Relaxed surfaces of ScSe (P63/mmc)

Miller indices refer to the conventional cell with roughly a = 3.8 Å, c = 6.5 Å. A slab's termination, or an adsorbate's site, needn't be the most stable one. Unless it was free, the lattice is the bulk crystal's, which may come from another functional.

A (10-10) slab (6 Sc and 6 Se atoms), relaxed in RPBE:
12
Lattice="3.8395 0 0 0 6.7134 0 0 0 23.7669" pbc="T T F"
Se 0 5.035 7.449
Sc 1.92 3.485 8.67
Sc 1.92 6.586 8.67
Se 0 1.678 9.587
Se 1.92 5.035 10.858
Sc 0 0 11.883
Sc 0 3.357 11.883
Se 1.92 1.678 12.909
Se 0 5.035 14.18
Sc 1.92 0.128 15.097
Sc 1.92 3.229 15.097
Se 0 1.678 16.318

A (10-10) slab with N added as an adsorbate (1 N, 12 Sc and 12 Se atoms), relaxed in RPBE with the first 14 atoms held:
25
Lattice="-7.679 0 0 -3.8395 -6.7134 0 0 0 23.7669" pbc="T T F"
Se -7.679 -1.678 6.199
Se -3.839 -1.678 6.199
Sc -5.759 -3.229 7.42
Sc -1.92 -3.229 7.42
Sc -5.759 -0.128 7.42
Sc -1.92 -0.128 7.42
Se -7.679 -5.035 8.337
Se -3.839 -5.035 8.337
Se -5.759 -1.678 9.608
Se -1.92 -1.678 9.608
Sc -7.679 -3.357 10.633
Sc -3.839 -3.357 10.633
Sc -3.839 0 10.633
Sc 0 0 10.633
Se -9.599 -5.052 11.731
Se -5.759 -5.018 11.731
Se -7.729 -1.679 12.935
Se -3.79 -1.679 12.935
Sc -5.759 -6.54 13.884
Sc -9.599 -3.531 13.885
Sc -5.759 -3.202 14.545
Sc -5.759 -0.157 14.547
Se -7.679 -5.036 15.182
Se -3.84 -5.036 15.182
N -5.759 -1.68 15.613

A (10-10) slab (12 Sc and 12 Se atoms), relaxed in RPBE with the first 14 atoms held:
24
Lattice="-7.679 0 0 -3.8395 -6.7134 0 0 0 23.7669" pbc="T T F"
Se -7.679 -1.678 6.199
Se -3.839 -1.678 6.199
Sc -5.759 -3.229 7.42
Sc -1.92 -3.229 7.42
Sc -5.759 -0.128 7.42
Sc -1.92 -0.128 7.42
Se -7.679 -5.035 8.337
Se -3.839 -5.035 8.337
Se -5.759 -1.678 9.608
Se -1.92 -1.678 9.608
Sc -7.679 -3.357 10.633
Sc -3.839 -3.357 10.633
Sc -3.839 0 10.633
Sc 0 0 10.633
Se -9.599 -5.034 11.653
Se -5.759 -5.036 11.652
Se -7.679 -1.679 12.927
Se -3.84 -1.679 12.927
Sc -9.599 -6.584 13.835
Sc -5.759 -6.585 13.835
Sc -9.599 -3.486 13.836
Sc -5.759 -3.489 13.833
Se -7.679 -5.036 15.059
Se -3.84 -5.036 15.059
